Relaxed structures from a DFT study of an adlayer of CH3O on Co(0001)

They can include metastable forms and reference structures, such as a clean host or a free molecule. Learned potentials proposed many of the starting structures, and made any amorphous part.

A slab (C4Co64H12O4, net moment 105.7 μB), relaxed in rev-vdW-DF2 with the first 32 atoms held:
84
Lattice="9.913 0 0 -4.9565 8.5849 0 0 0 22.5" pbc="T T F"
Co 0 1.431 6
Co 2.478 1.431 6
Co 4.957 1.431 6
Co 7.435 1.431 6
Co -1.239 3.577 6
Co 1.239 3.577 6
Co 3.717 3.577 6
Co 6.196 3.577 6
Co -2.478 5.723 6
Co 0 5.723 6
Co 2.478 5.723 6
Co 4.957 5.723 6
Co -3.717 7.87 6
Co -1.239 7.87 6
Co 1.239 7.87 6
Co 3.717 7.87 6
Co 1.239 0.715 8.001
Co 3.717 0.715 8.001
Co 6.196 0.715 8.001
Co 8.674 0.715 8.001
Co 0 2.862 8.001
Co 2.478 2.862 8.001
Co 4.957 2.862 8.001
Co 7.435 2.862 8.001
Co -1.239 5.008 8.001
Co 1.239 5.008 8.001
Co 3.717 5.008 8.001
Co 6.196 5.008 8.001
Co -2.478 7.154 8.001
Co 0 7.154 8.001
Co 2.478 7.154 8.001
Co 4.957 7.154 8.001
Co -0.001 1.421 10.035
Co 4.952 1.429 10.036
Co 7.45 1.437 10.013
Co -1.244 3.576 10.036
Co 1.255 3.583 10.013
Co 3.716 3.567 10.035
Co -2.48 5.713 10.035
Co 2.473 5.722 10.036
Co 4.972 5.729 10.013
Co -3.722 7.868 10.036
Co -1.223 7.875 10.013
Co 1.238 7.86 10.035
Co 2.477 1.425 10.053
Co 6.194 3.572 10.053
Co -0.002 5.718 10.053
Co 3.716 7.864 10.053
Co 6.232 0.734 11.919
Co 0.037 2.881 11.919
Co 3.754 5.027 11.919
Co -2.441 7.173 11.919
Co 1.23 0.708 12.003
Co 3.729 0.685 12.036
Co 8.654 0.734 12.037
Co 7.447 2.831 12.036
Co 2.458 2.88 12.037
Co 4.948 2.855 12.002
Co -1.248 5.001 12.003
Co 1.251 4.978 12.036
Co 6.175 5.027 12.037
Co 2.47 7.147 12.002
Co 4.969 7.123 12.036
Co -0.02 7.172 12.037
O 3.718 2.145 13.407
O 7.434 4.289 13.408
O 1.24 6.436 13.407
O 4.956 8.582 13.408
C 0.02 0.013 14.83
C 3.738 2.163 14.829
C -2.458 4.305 14.83
C 1.263 6.451 14.829
H 0.026 1.056 15.188
H 2.845 1.648 15.22
H 4.643 1.647 15.192
H 3.743 3.207 15.186
H -1.558 3.78 15.191
H 6.557 3.798 15.22
H -2.444 5.348 15.187
H 0.363 5.946 15.22
H 2.162 5.924 15.19
H 1.28 7.494 15.188
H -4.032 8.081 15.191
H 4.083 8.083 15.22

A slab (C4Co64H12O4, net moment 105.7 μB), relaxed in rev-vdW-DF2 with the first 32 atoms held:
84
Lattice="9.913 0 0 -4.9565 8.5849 0 0 0 22.5" pbc="T T F"
Co 0 1.431 6
Co 2.478 1.431 6
Co 4.957 1.431 6
Co 7.435 1.431 6
Co -1.239 3.577 6
Co 1.239 3.577 6
Co 3.717 3.577 6
Co 6.196 3.577 6
Co -2.478 5.723 6
Co 0 5.723 6
Co 2.478 5.723 6
Co 4.957 5.723 6
Co -3.717 7.87 6
Co -1.239 7.87 6
Co 1.239 7.87 6
Co 3.717 7.87 6
Co 1.239 0.715 8.001
Co 3.717 0.715 8.001
Co 6.196 0.715 8.001
Co 8.674 0.715 8.001
Co 0 2.862 8.001
Co 2.478 2.862 8.001
Co 4.957 2.862 8.001
Co 7.435 2.862 8.001
Co -1.239 5.008 8.001
Co 1.239 5.008 8.001
Co 3.717 5.008 8.001
Co 6.196 5.008 8.001
Co -2.478 7.154 8.001
Co 0 7.154 8.001
Co 2.478 7.154 8.001
Co 4.957 7.154 8.001
Co 0.001 1.428 10.046
Co 4.959 1.421 10.025
Co 7.434 1.426 10.032
Co -1.227 3.57 10.012
Co 1.242 3.565 10.044
Co 3.715 3.58 10.028
Co 6.195 3.585 10.021
Co -2.483 5.725 10.041
Co 0.001 5.727 10.016
Co 2.495 5.725 10.03
Co 4.961 5.716 10.042
Co -3.712 7.871 10.034
Co -1.237 7.87 10.039
Co 2.488 1.427 10.059
Co 1.238 7.866 10.067
Co 3.729 7.861 10.052
Co 4.961 2.827 11.934
Co 7.44 2.894 11.939
Co -1.229 4.968 11.944
Co 1.239 5.036 11.936
Co 1.201 0.705 12.01
Co 3.754 0.74 12.019
Co 8.659 0.702 11.996
Co 6.212 0.767 12.026
Co -0.025 2.883 12.042
Co 2.506 2.878 12.031
Co 3.676 4.982 12.025
Co 6.243 4.972 12.03
Co 0.008 7.092 12.021
Co 2.443 7.138 12.023
Co -2.479 7.152 11.992
Co 4.99 7.176 12.007
O 7.439 0.003 13.414
O 1.247 2.156 13.403
O 4.957 5.705 13.369
O -1.243 7.855 13.381
C 7.522 0.103 14.831
C 1.249 2.279 14.822
C 4.95 5.587 14.79
C -1.312 7.763 14.8
H 7.341 1.146 15.139
H 1.123 3.338 15.098
H 5.081 4.529 15.069
H -1.123 6.722 15.112
H -2.314 8.07 15.141
H 0.419 1.69 15.246
H 2.207 1.911 15.223
H 3.989 5.952 15.185
H 5.776 6.181 15.213
H 3.57 8.38 15.165
H 1.813 8.029 15.295
H -0.557 8.428 15.251

A slab (C5Co64H15O5, net moment 105.9 μB), relaxed in rev-vdW-DF2 with the first 32 atoms held:
89
Lattice="9.913 0 0 -4.9565 8.5849 0 0 0 22.5" pbc="T T F"
Co 0 1.431 6
Co 2.478 1.431 6
Co 4.957 1.431 6
Co 7.435 1.431 6
Co -1.239 3.577 6
Co 1.239 3.577 6
Co 3.717 3.577 6
Co 6.196 3.577 6
Co -2.478 5.723 6
Co 0 5.723 6
Co 2.478 5.723 6
Co 4.957 5.723 6
Co -3.717 7.87 6
Co -1.239 7.87 6
Co 1.239 7.87 6
Co 3.717 7.87 6
Co 1.239 0.715 8.001
Co 3.717 0.715 8.001
Co 6.196 0.715 8.001
Co 8.674 0.715 8.001
Co 0 2.862 8.001
Co 2.478 2.862 8.001
Co 4.957 2.862 8.001
Co 7.435 2.862 8.001
Co -1.239 5.008 8.001
Co 1.239 5.008 8.001
Co 3.717 5.008 8.001
Co 6.196 5.008 8.001
Co -2.478 7.154 8.001
Co 0 7.154 8.001
Co 2.478 7.154 8.001
Co 4.957 7.154 8.001
Co -0.004 1.426 10.04
Co 2.467 1.439 10.022
Co 4.967 1.436 10.012
Co -1.237 3.579 10.021
Co 1.234 3.572 10.048
Co 6.198 3.579 10.032
Co 0.004 5.717 10.032
Co 2.483 5.732 10.027
Co 4.953 5.714 10.013
Co -3.711 7.878 10.012
Co -1.244 7.864 10.029
Co 1.228 7.868 10.03
Co 3.717 7.886 10.045
Co 7.445 1.43 10.075
Co 3.722 3.575 10.057
Co -2.484 5.722 10.057
Co 3.72 0.744 11.922
Co 4.987 7.113 11.916
Co 1.29 0.692 12.009
Co 6.157 0.691 12.009
Co 4.961 2.815 12.01
Co -0.028 2.89 11.995
Co 2.527 2.852 12.012
Co 7.444 2.898 11.985
Co -1.198 4.995 12.011
Co 1.257 4.998 11.989
Co 6.157 5.032 12.009
Co 3.708 5.058 12.012
Co -0.022 7.15 11.984
Co -2.504 7.172 12.028
Co 2.482 7.17 11.981
Co 8.666 0.698 12.12
O 0.146 1.483 13.405
O 6.198 3.583 13.392
O 2.484 4.302 13.416
O -1.252 6.452 13.409
O 2.354 8.521 13.448
C 0.353 1.408 14.809
C 6.206 3.597 14.813
C 2.445 4.409 14.832
C -1.291 6.588 14.822
C 2.275 8.407 14.86
H 0.255 0.362 15.145
H 1.366 1.763 15.056
H 2.739 5.426 15.139
H -1.204 7.654 15.096
H 1.322 7.931 15.145
H 5.804 2.644 15.197
H 7.238 3.732 15.179
H 1.424 4.205 15.196
H 5.58 4.428 15.181
H -2.248 6.199 15.209
H 3.111 7.791 15.233
H 7.288 0.82 15.324
H -0.392 2.034 15.331
H 3.141 3.68 15.281
H -0.458 6.023 15.275

A slab (C5Co64H15O5, net moment 106 μB), relaxed in rev-vdW-DF2 with the first 32 atoms held:
89
Lattice="9.913 0 0 -4.9565 8.5849 0 0 0 22.5" pbc="T T F"
Co 0 1.431 6
Co 2.478 1.431 6
Co 4.957 1.431 6
Co 7.435 1.431 6
Co -1.239 3.577 6
Co 1.239 3.577 6
Co 3.717 3.577 6
Co 6.196 3.577 6
Co -2.478 5.723 6
Co 0 5.723 6
Co 2.478 5.723 6
Co 4.957 5.723 6
Co -3.717 7.87 6
Co -1.239 7.87 6
Co 1.239 7.87 6
Co 3.717 7.87 6
Co 1.239 0.715 8.001
Co 3.717 0.715 8.001
Co 6.196 0.715 8.001
Co 8.674 0.715 8.001
Co 0 2.862 8.001
Co 2.478 2.862 8.001
Co 4.957 2.862 8.001
Co 7.435 2.862 8.001
Co -1.239 5.008 8.001
Co 1.239 5.008 8.001
Co 3.717 5.008 8.001
Co 6.196 5.008 8.001
Co -2.478 7.154 8.001
Co 0 7.154 8.001
Co 2.478 7.154 8.001
Co 4.957 7.154 8.001
Co -0.007 1.425 10.032
Co 2.48 1.43 10.039
Co 4.953 1.413 10.02
Co -1.234 3.579 10.034
Co 1.237 3.579 10.046
Co 3.71 3.584 10.033
Co 6.2 3.584 10.024
Co -0.001 5.72 10.025
Co 2.479 5.729 10.037
Co 4.954 5.711 10.005
Co -3.714 7.875 10.011
Co -1.24 7.869 10.035
Co 1.229 7.866 10.047
Co 3.715 7.883 10.043
Co 7.442 1.43 10.062
Co -2.481 5.73 10.057
Co 4.96 2.823 11.919
Co 4.98 7.102 11.912
Co 1.236 0.711 11.977
Co 3.722 0.751 12.022
Co 6.195 0.759 12.012
Co 0.006 2.869 11.975
Co 2.531 2.853 12.005
Co 7.396 2.891 11.985
Co -1.214 4.973 12.008
Co 1.223 5.022 12.019
Co 3.744 5.022 12.024
Co 6.172 5.015 12.034
Co 0 7.107 11.998
Co -2.529 7.173 11.996
Co 2.481 7.165 11.985
Co 8.667 0.693 12.125
O 0.132 1.494 13.42
O 2.487 4.307 13.406
O 7.423 4.298 13.418
O -1.253 7.855 13.377
O 2.349 8.507 13.445
C 0.378 1.433 14.816
C 7.29 4.266 14.832
C 2.581 4.431 14.819
C -1.313 7.869 14.798
C 2.317 8.406 14.86
H 1.368 1.86 15.041
H 6.503 3.545 15.116
H 2.88 5.458 15.085
H -2.356 8.004 15.126
H 4.254 0.114 15.19
H 0.361 0.382 15.153
H 3.337 3.725 15.203
H -2.902 5.265 15.205
H -0.93 6.913 15.194
H 1.48 7.759 15.17
H 3.259 7.964 15.226
H 7.143 0.822 15.307
H -1.666 3.962 15.289
H 1.603 4.21 15.279
H -0.397 1.998 15.362

A slab (C5Co64H15O5, net moment 105.9 μB), relaxed in rev-vdW-DF2 with the first 32 atoms held:
89
Lattice="9.913 0 0 -4.9565 8.5849 0 0 0 22.5" pbc="T T F"
Co 0 1.431 6
Co 2.478 1.431 6
Co 4.957 1.431 6
Co 7.435 1.431 6
Co -1.239 3.577 6
Co 1.239 3.577 6
Co 3.717 3.577 6
Co 6.196 3.577 6
Co -2.478 5.723 6
Co 0 5.723 6
Co 2.478 5.723 6
Co 4.957 5.723 6
Co -3.717 7.87 6
Co -1.239 7.87 6
Co 1.239 7.87 6
Co 3.717 7.87 6
Co 1.239 0.715 8.001
Co 3.717 0.715 8.001
Co 6.196 0.715 8.001
Co 8.674 0.715 8.001
Co 0 2.862 8.001
Co 2.478 2.862 8.001
Co 4.957 2.862 8.001
Co 7.435 2.862 8.001
Co -1.239 5.008 8.001
Co 1.239 5.008 8.001
Co 3.717 5.008 8.001
Co 6.196 5.008 8.001
Co -2.478 7.154 8.001
Co 0 7.154 8.001
Co 2.478 7.154 8.001
Co 4.957 7.154 8.001
Co 0.002 1.417 10.014
Co 4.961 1.427 10.02
Co 7.441 1.441 10.034
Co -1.24 3.586 10.025
Co 1.258 3.581 10.039
Co 6.186 3.58 10.034
Co -0.001 5.713 10.001
Co 2.481 5.73 10.034
Co 4.959 5.718 10.025
Co -3.713 7.868 10.031
Co -1.248 7.874 10.006
Co 1.242 7.87 10.018
Co 2.473 1.438 10.069
Co 3.71 3.578 10.081
Co -2.477 5.727 10.058
Co 3.727 7.869 10.052
Co 0.01 2.827 11.915
Co -0.024 7.136 11.909
Co 1.199 0.746 12.016
Co 3.759 0.693 11.981
Co 6.214 0.705 11.978
Co 8.672 0.763 12.015
Co 4.973 2.828 11.99
Co 7.451 2.884 11.989
Co -1.209 5.016 12.024
Co 1.206 5.019 11.996
Co 6.162 4.975 12.014
Co 3.733 5.061 12.022
Co 4.959 7.119 11.995
Co -2.434 7.169 12.003
Co 2.476 7.173 11.987
Co 2.438 2.846 12.188
O 7.438 0.007 13.414
O 3.847 2.009 13.442
O -2.459 4.301 13.41
O 2.436 4.505 13.439
O -3.711 7.86 13.38
C 7.357 0.032 14.829
C 3.94 1.838 14.85
C -2.33 4.238 14.823
C 2.26 4.745 14.831
C -3.735 7.818 14.802
H 1.857 5.757 14.99
H 4.502 0.919 15.082
H -1.468 3.602 15.09
H 5.751 6.858 15.138
H 0.604 0.062 15.187
H 7.399 1.074 15.19
H 1.549 4.01 15.247
H -2.168 5.25 15.231
H -2.71 7.916 15.195
H 1.45 8.16 15.158
H 2.93 1.761 15.286
H 4.46 2.7 15.3
H 6.665 3.81 15.263
H 3.238 8.048 15.266
H 3.227 4.655 15.353

A slab (C5Co64H15O5, net moment 106 μB), relaxed in rev-vdW-DF2 with the first 32 atoms held:
89
Lattice="9.913 0 0 -4.9565 8.5849 0 0 0 22.5" pbc="T T F"
Co 0 1.431 6
Co 2.478 1.431 6
Co 4.957 1.431 6
Co 7.435 1.431 6
Co -1.239 3.577 6
Co 1.239 3.577 6
Co 3.717 3.577 6
Co 6.196 3.577 6
Co -2.478 5.723 6
Co 0 5.723 6
Co 2.478 5.723 6
Co 4.957 5.723 6
Co -3.717 7.87 6
Co -1.239 7.87 6
Co 1.239 7.87 6
Co 3.717 7.87 6
Co 1.239 0.715 8.001
Co 3.717 0.715 8.001
Co 6.196 0.715 8.001
Co 8.674 0.715 8.001
Co 0 2.862 8.001
Co 2.478 2.862 8.001
Co 4.957 2.862 8.001
Co 7.435 2.862 8.001
Co -1.239 5.008 8.001
Co 1.239 5.008 8.001
Co 3.717 5.008 8.001
Co 6.196 5.008 8.001
Co -2.478 7.154 8.001
Co 0 7.154 8.001
Co 2.478 7.154 8.001
Co 4.957 7.154 8.001
Co -0.002 1.423 10.023
Co 2.475 1.427 10.041
Co 4.95 1.431 10.025
Co 7.449 1.438 10.003
Co -1.244 3.578 10.023
Co 1.258 3.587 10.008
Co 3.715 3.578 10.038
Co -2.489 5.714 10.041
Co -0.003 5.72 10.042
Co 2.479 5.719 10.038
Co 4.971 5.729 10.043
Co -3.73 7.862 10.041
Co -1.229 7.875 10.002
Co 1.236 7.861 10.025
Co 6.192 3.583 10.068
Co 3.721 7.861 10.067
Co 6.238 0.738 11.913
Co 0.044 2.885 11.901
Co -2.423 7.185 11.911
Co 1.235 0.71 11.985
Co 3.723 0.689 12.021
Co 8.655 0.736 12.016
Co 4.959 2.81 11.983
Co 7.449 2.834 12.013
Co 2.462 2.876 12.032
Co -1.245 5.003 11.983
Co 1.246 4.985 12.029
Co 3.711 5.003 11.957
Co -0.021 7.168 12.023
Co 2.435 7.178 11.985
Co 6.229 4.994 12.124
Co 4.962 7.187 12.121
O 3.718 2.127 13.415
O 4.849 5.656 13.432
O 1.224 6.447 13.416
O 0.001 0.198 13.455
O -2.3 4.19 13.456
C -0.003 0.473 14.847
C 3.697 1.967 14.827
C -2.045 4.049 14.845
C 4.875 5.654 14.85
C 1.087 6.516 14.828
H 0.117 1.558 15.014
H -1.041 3.616 14.998
H 2.981 1.177 15.105
H 0.045 6.297 15.115
H 4.703 1.682 15.183
H 4.888 4.618 15.224
H 3.984 6.17 15.242
H 5.777 6.175 15.21
H 1.349 7.53 15.178
H 8.957 0.145 15.295
H 3.391 2.913 15.306
H 7.116 3.384 15.302
H -2.083 5.036 15.337
H 1.753 5.777 15.305
H -4.124 8.529 15.338

A slab (C6Co64H18O6, net moment 106.4 μB), relaxed in rev-vdW-DF2 with the first 32 atoms held:
94
Lattice="9.913 0 0 -4.9565 8.5849 0 0 0 22.5" pbc="T T F"
Co 0 1.431 6
Co 2.478 1.431 6
Co 4.957 1.431 6
Co 7.435 1.431 6
Co -1.239 3.577 6
Co 1.239 3.577 6
Co 3.717 3.577 6
Co 6.196 3.577 6
Co -2.478 5.723 6
Co 0 5.723 6
Co 2.478 5.723 6
Co 4.957 5.723 6
Co -3.717 7.87 6
Co -1.239 7.87 6
Co 1.239 7.87 6
Co 3.717 7.87 6
Co 1.239 0.715 8.001
Co 3.717 0.715 8.001
Co 6.196 0.715 8.001
Co 8.674 0.715 8.001
Co 0 2.862 8.001
Co 2.478 2.862 8.001
Co 4.957 2.862 8.001
Co 7.435 2.862 8.001
Co -1.239 5.008 8.001
Co 1.239 5.008 8.001
Co 3.717 5.008 8.001
Co 6.196 5.008 8.001
Co -2.478 7.154 8.001
Co 0 7.154 8.001
Co 2.478 7.154 8.001
Co 4.957 7.154 8.001
Co -0.001 1.434 10.003
Co 2.474 1.445 10.022
Co 4.953 1.426 10.024
Co -1.249 3.588 10.037
Co 1.243 3.568 10.048
Co 6.208 3.572 10.031
Co -2.463 5.724 10.046
Co -0.005 5.714 10.05
Co 2.479 5.736 10.037
Co 4.943 5.734 10.015
Co -3.722 7.87 10.03
Co -1.239 7.873 10.033
Co 1.238 7.874 10.008
Co 3.719 7.869 10.027
Co 7.44 1.444 10.065
Co 3.708 3.572 10.052
Co -0.029 2.838 11.946
Co 6.145 5.035 11.917
Co 1.239 0.727 11.952
Co 3.703 0.713 11.955
Co 6.154 0.712 11.986
Co 8.705 0.703 11.962
Co 4.99 2.88 11.966
Co 1.281 5.031 11.966
Co 3.752 4.981 12.002
Co -2.519 7.125 12.001
Co 4.988 7.129 12.028
Co 0.019 7.166 11.984
Co 2.433 7.182 11.99
Co 2.459 2.882 12.124
Co 7.404 2.854 12.12
Co -1.23 5.039 12.12
O 2.44 1.295 13.44
O -1.126 3.512 13.447
O -1.212 6.628 13.441
O 3.707 7.88 13.386
O 6.033 2.055 13.454
O 2.485 4.442 13.455
C 2.02 1.144 14.787
C 5.743 2 14.839
C -1.028 6.793 14.836
C 3.72 7.904 14.806
C -1.178 3.457 14.86
C 2.56 4.562 14.865
H 1.832 0.08 15.007
H 4.805 1.446 14.999
H 1.085 1.707 14.95
H -0.85 7.856 15.068
H 9.255 0.184 15.165
H -1.238 2.409 15.196
H 5.628 3.021 15.244
H -2.066 3.999 15.227
H 3.596 4.389 15.206
H 2.246 5.573 15.173
H -0.153 6.212 15.172
H 4.184 6.982 15.193
H 2.686 7.979 15.187
H 1.9 3.824 15.349
H -0.277 3.92 15.293
H 6.554 1.487 15.382
H -1.925 6.45 15.381
H 2.789 1.528 15.48

A slab (C6Co64H18O6, net moment 106.3 μB), relaxed in rev-vdW-DF2 with the first 32 atoms held:
94
Lattice="9.913 0 0 -4.9565 8.5849 0 0 0 22.5" pbc="T T F"
Co 0 1.431 6
Co 2.478 1.431 6
Co 4.957 1.431 6
Co 7.435 1.431 6
Co -1.239 3.577 6
Co 1.239 3.577 6
Co 3.717 3.577 6
Co 6.196 3.577 6
Co -2.478 5.723 6
Co 0 5.723 6
Co 2.478 5.723 6
Co 4.957 5.723 6
Co -3.717 7.87 6
Co -1.239 7.87 6
Co 1.239 7.87 6
Co 3.717 7.87 6
Co 1.239 0.715 8.001
Co 3.717 0.715 8.001
Co 6.196 0.715 8.001
Co 8.674 0.715 8.001
Co 0 2.862 8.001
Co 2.478 2.862 8.001
Co 4.957 2.862 8.001
Co 7.435 2.862 8.001
Co -1.239 5.008 8.001
Co 1.239 5.008 8.001
Co 3.717 5.008 8.001
Co 6.196 5.008 8.001
Co -2.478 7.154 8.001
Co 0 7.154 8.001
Co 2.478 7.154 8.001
Co 4.957 7.154 8.001
Co -0.002 1.43 9.997
Co 2.479 1.439 10.031
Co 4.95 1.424 10.034
Co -1.248 3.575 10.03
Co 3.712 3.566 10.042
Co 6.205 3.581 10.042
Co -2.47 5.723 10.033
Co 0.001 5.716 10.008
Co 2.472 5.732 10.033
Co 4.947 5.731 10.043
Co -1.249 7.871 10.01
Co 1.242 7.877 10.008
Co 3.721 7.863 10.029
Co 7.438 1.443 10.065
Co 1.246 3.568 10.065
Co -3.731 7.867 10.066
Co -0.001 7.154 11.922
Co 1.227 0.75 11.96
Co 3.713 0.661 11.991
Co 6.15 0.703 11.994
Co 8.707 0.706 11.959
Co -0.026 2.834 11.961
Co 4.99 2.879 11.968
Co -1.19 5.029 11.989
Co 3.714 4.969 11.967
Co 6.165 5.03 11.967
Co 1.25 5.053 11.996
Co -2.445 7.119 11.994
Co 2.432 7.185 11.988
Co 2.476 2.88 12.125
Co 7.417 2.853 12.123
Co 4.972 7.144 12.13
O 2.473 1.285 13.42
O -1.114 3.641 13.42
O 3.595 7.944 13.42
O 6.06 2.068 13.454
O 2.478 4.446 13.455
O -3.583 6.361 13.455
C 2.433 1.113 14.828
C -0.944 3.688 14.827
C 3.473 8.062 14.828
C 5.896 2.021 14.861
C 2.521 4.607 14.863
C -3.463 6.237 14.862
H 2.821 0.117 15.093
H 5.232 1.184 15.133
H -0.276 4.522 15.095
H 2.129 5.6 15.138
H -2.406 6.079 15.134
H 2.417 8.225 15.098
H 9.032 0.329 15.191
H 1.393 1.205 15.191
H -0.503 2.742 15.188
H 5.453 2.965 15.224
H 3.562 4.518 15.223
H 5.853 5.38 15.221
H 3.05 1.878 15.324
H -1.915 3.839 15.324
H 3.826 7.142 15.32
H 6.869 1.873 15.356
H 1.908 3.837 15.357
H -3.82 7.152 15.36

A slab (C6Co64H18O6, net moment 106.4 μB), relaxed in rev-vdW-DF2 with the first 32 atoms held:
94
Lattice="9.913 0 0 -4.9565 8.5849 0 0 0 22.5" pbc="T T F"
Co 0 1.431 6
Co 2.478 1.431 6
Co 4.957 1.431 6
Co 7.435 1.431 6
Co -1.239 3.577 6
Co 1.239 3.577 6
Co 3.717 3.577 6
Co 6.196 3.577 6
Co -2.478 5.723 6
Co 0 5.723 6
Co 2.478 5.723 6
Co 4.957 5.723 6
Co -3.717 7.87 6
Co -1.239 7.87 6
Co 1.239 7.87 6
Co 3.717 7.87 6
Co 1.239 0.715 8.001
Co 3.717 0.715 8.001
Co 6.196 0.715 8.001
Co 8.674 0.715 8.001
Co 0 2.862 8.001
Co 2.478 2.862 8.001
Co 4.957 2.862 8.001
Co 7.435 2.862 8.001
Co -1.239 5.008 8.001
Co 1.239 5.008 8.001
Co 3.717 5.008 8.001
Co 6.196 5.008 8.001
Co -2.478 7.154 8.001
Co 0 7.154 8.001
Co 2.478 7.154 8.001
Co 4.957 7.154 8.001
Co 0.001 1.434 10.029
Co 2.462 1.44 9.992
Co 4.964 1.432 10.013
Co -1.254 3.586 10.037
Co 1.237 3.574 10.029
Co 6.206 3.576 10.038
Co -2.473 5.715 10.038
Co 2.488 5.715 10.036
Co 4.944 5.731 10.031
Co -1.236 7.863 10.013
Co 1.227 7.876 9.999
Co 3.73 7.865 10.036
Co 7.438 1.438 10.055
Co 3.722 3.588 10.055
Co -0.005 5.717 10.055
Co -3.724 7.86 10.055
Co 3.669 0.743 11.889
Co -0.007 2.866 11.944
Co 6.174 5.02 11.931
Co 2.418 7.189 11.911
Co 1.255 0.736 11.999
Co 6.191 0.695 12.008
Co 8.668 0.674 11.974
Co 2.468 2.838 11.998
Co 4.953 2.813 11.964
Co 1.272 5.034 11.974
Co -2.438 7.181 11.964
Co 0.016 7.169 12.008
Co 7.399 2.848 12.103
Co -1.246 5.046 12.102
Co 3.694 4.993 12.121
Co 4.958 7.182 12.121
O 0.012 0.183 13.447
O -1.167 3.536 13.439
O 2.325 4.189 13.447
O 5.079 5.652 13.443
O 6.013 2.043 13.472
O -1.242 6.651 13.472
C 0.117 0.382 14.845
C 5.751 1.733 14.831
C -1.423 3.687 14.826
C 2.206 3.993 14.845
C -1.11 7.038 14.83
H 4.705 1.401 14.946
C 5.089 5.644 14.858
H -1.36 8.107 14.942
H -2.369 4.234 14.971
H 0.259 1.452 15.06
H 1.353 3.33 15.057
H 6.42 0.923 15.172
H 3.119 3.518 15.242
H 5.091 4.607 15.23
H 4.195 6.16 15.247
H 5.988 6.159 15.233
H -0.072 6.878 15.173
H -3.971 8.416 15.243
H 9.112 0.031 15.349
H -1.509 2.7 15.308
H -0.609 4.255 15.304
H 2.047 4.961 15.353
H 5.913 2.62 15.466
H -1.79 6.447 15.467

A slab (C6Co64H18O6, net moment 106.2 μB), relaxed in rev-vdW-DF2 with the first 32 atoms held:
94
Lattice="9.913 0 0 -4.9565 8.5849 0 0 0 22.5" pbc="T T F"
Co 0 1.431 6
Co 2.478 1.431 6
Co 4.957 1.431 6
Co 7.435 1.431 6
Co -1.239 3.577 6
Co 1.239 3.577 6
Co 3.717 3.577 6
Co 6.196 3.577 6
Co -2.478 5.723 6
Co 0 5.723 6
Co 2.478 5.723 6
Co 4.957 5.723 6
Co -3.717 7.87 6
Co -1.239 7.87 6
Co 1.239 7.87 6
Co 3.717 7.87 6
Co 1.239 0.715 8.001
Co 3.717 0.715 8.001
Co 6.196 0.715 8.001
Co 8.674 0.715 8.001
Co 0 2.862 8.001
Co 2.478 2.862 8.001
Co 4.957 2.862 8.001
Co 7.435 2.862 8.001
Co -1.239 5.008 8.001
Co 1.239 5.008 8.001
Co 3.717 5.008 8.001
Co 6.196 5.008 8.001
Co -2.478 7.154 8.001
Co 0 7.154 8.001
Co 2.478 7.154 8.001
Co 4.957 7.154 8.001
Co 2.478 1.418 10.006
Co 4.947 1.437 10.016
Co 7.432 1.424 10.02
Co -1.234 3.577 10.02
Co 1.229 3.58 10.008
Co 3.716 3.594 10.041
Co 6.205 3.57 10.011
Co -2.493 5.733 10.026
Co 0.014 5.731 10.038
Co 2.483 5.72 10.03
Co -3.712 7.868 10.037
Co 1.234 7.86 10.042
Co 3.714 7.872 10.007
Co 0.007 1.431 10.051
Co 4.941 5.728 10.056
Co -1.246 7.859 10.112
Co 2.451 2.823 11.916
Co -1.237 5.025 11.922
Co 1.277 0.742 12.003
Co 6.183 0.713 11.96
Co 8.634 0.707 11.984
Co 3.721 0.792 12.012
Co 0.029 2.871 12.028
Co 4.949 2.878 11.969
Co 7.453 2.858 11.97
Co 1.236 4.966 11.99
Co 6.192 4.965 11.955
Co 2.501 7.173 11.975
Co 4.942 7.195 11.966
Co 3.732 4.999 12.122
Co -2.506 7.094 12.13
Co -0.003 7.16 12.133
O 4.976 0.193 13.436
O 8.662 2.128 13.411
O 2.358 5.806 13.409
O -3.833 7.933 13.423
O 5.074 4.226 13.453
O -1.222 6.187 13.502
C 4.958 0.416 14.836
C 8.622 2.02 14.826
C -1.229 5.638 14.809
C 2.278 5.917 14.821
C -3.871 7.972 14.84
C 5.088 4.132 14.865
H -0.42 4.895 14.912
H 4.89 1.494 15.044
H -2.191 5.133 15
H 8.049 1.123 15.119
H 1.388 6.499 15.1
H 1.718 0.213 15.21
H -0.267 1.944 15.226
H 5.96 3.543 15.197
H 4.168 3.635 15.221
H 3.175 6.429 15.209
H 5.007 8.132 15.184
H 5.879 0.022 15.297
H 8.137 2.908 15.264
H 2.204 4.914 15.275
H 5.144 5.137 15.316
H -3.5 7.022 15.257
H -0.872 8.501 15.286
H -1.087 6.429 15.567
